Relaxed structures: Fm-3m MgO(100) on I4/mmm Sr4As2O(001)

5 cells of MgO(100) on 2 of Sr4As2O(001), with [031] along [1-10]; the film is strained by +3.4% and +3.4% in the plane and −1.6% along its normal. The learned potential PET-MAD placed the film on the substrate, for up to three pairs of terminations. DFT then relaxed up to 6 Å on each side of the interface, with the rest of the substrate held and the rest of the film rigid, and the same atoms of each slab alone.

The strained slab of Fm-3m MgO(100) alone (45 Mg and 45 O atoms), relaxed in r2SCAN+rVV10:
90
Lattice="4.8388 4.8388 0 -4.8388 4.8388 0 0 0 30.24" pbc="T T F"
O 1.938 3.361 6.85
O -0.966 4.329 6.85
O -3.869 5.297 6.85
O 2.905 6.264 6.85
O 0.002 7.232 6.85
Mg 0.002 2.393 6.895
Mg -2.901 3.361 6.895
Mg 3.873 4.329 6.895
Mg 0.97 5.297 6.895
Mg -1.933 6.265 6.895
O 0.002 2.393 8.941
O -2.901 3.361 8.941
Mg 1.938 3.361 8.932
Mg -0.966 4.329 8.932
O 3.873 4.329 8.941
Mg -3.869 5.297 8.932
O 0.97 5.297 8.941
O -1.933 6.264 8.941
Mg 2.905 6.265 8.932
Mg 0.002 7.232 8.932
Mg 0.002 2.393 11
Mg -2.901 3.361 11
O 1.938 3.361 10.998
O -0.966 4.329 10.998
Mg 3.873 4.329 11
O -3.869 5.297 10.998
Mg 0.97 5.297 11
Mg -1.933 6.265 11
O 2.905 6.264 10.998
O 0.002 7.232 10.998
O 0.002 2.393 13.061
O -2.901 3.361 13.061
Mg 1.938 3.361 13.061
Mg -0.965 4.329 13.061
O 3.873 4.329 13.061
Mg -3.869 5.297 13.061
O 0.97 5.297 13.061
O -1.933 6.264 13.061
Mg 2.905 6.264 13.061
Mg 0.002 7.232 13.061
Mg 0.002 2.393 15.12
Mg -2.901 3.361 15.12
O 1.938 3.361 15.12
O -0.965 4.329 15.12
Mg 3.873 4.329 15.12
O -3.869 5.297 15.12
Mg 0.97 5.297 15.12
Mg -1.933 6.264 15.12
O 2.905 6.264 15.12
O 0.002 7.232 15.12
O 0.002 2.393 17.179
O -2.901 3.361 17.179
Mg 1.938 3.361 17.179
Mg -0.965 4.329 17.179
O 3.873 4.329 17.179
Mg -3.869 5.297 17.179
O 0.97 5.297 17.179
O -1.933 6.264 17.179
Mg 2.905 6.264 17.179
Mg 0.002 7.232 17.179
Mg -0.001 2.394 19.242
Mg -2.904 3.362 19.242
O 1.936 3.361 19.227
O -0.967 4.328 19.227
Mg 3.87 4.329 19.242
O -3.871 5.296 19.227
Mg 0.967 5.297 19.242
Mg -1.937 6.265 19.242
O 2.904 6.264 19.227
O 0 7.232 19.227
O -0.001 2.393 21.286
O -2.904 3.361 21.286
Mg 1.938 3.364 21.304
Mg -0.966 4.331 21.304
O 3.87 4.329 21.286
Mg -3.869 5.299 21.304
O 0.967 5.297 21.286
O -1.936 6.264 21.286
Mg 2.906 6.267 21.304
Mg 0.002 7.234 21.304
Mg 0.001 2.395 23.355
Mg -2.902 3.363 23.355
O 1.936 3.362 23.378
O -0.967 4.33 23.378
Mg 3.872 4.33 23.355
O -3.87 5.298 23.378
Mg 0.969 5.298 23.355
Mg -1.934 6.266 23.355
O 2.904 6.265 23.378
O 0.001 7.233 23.378
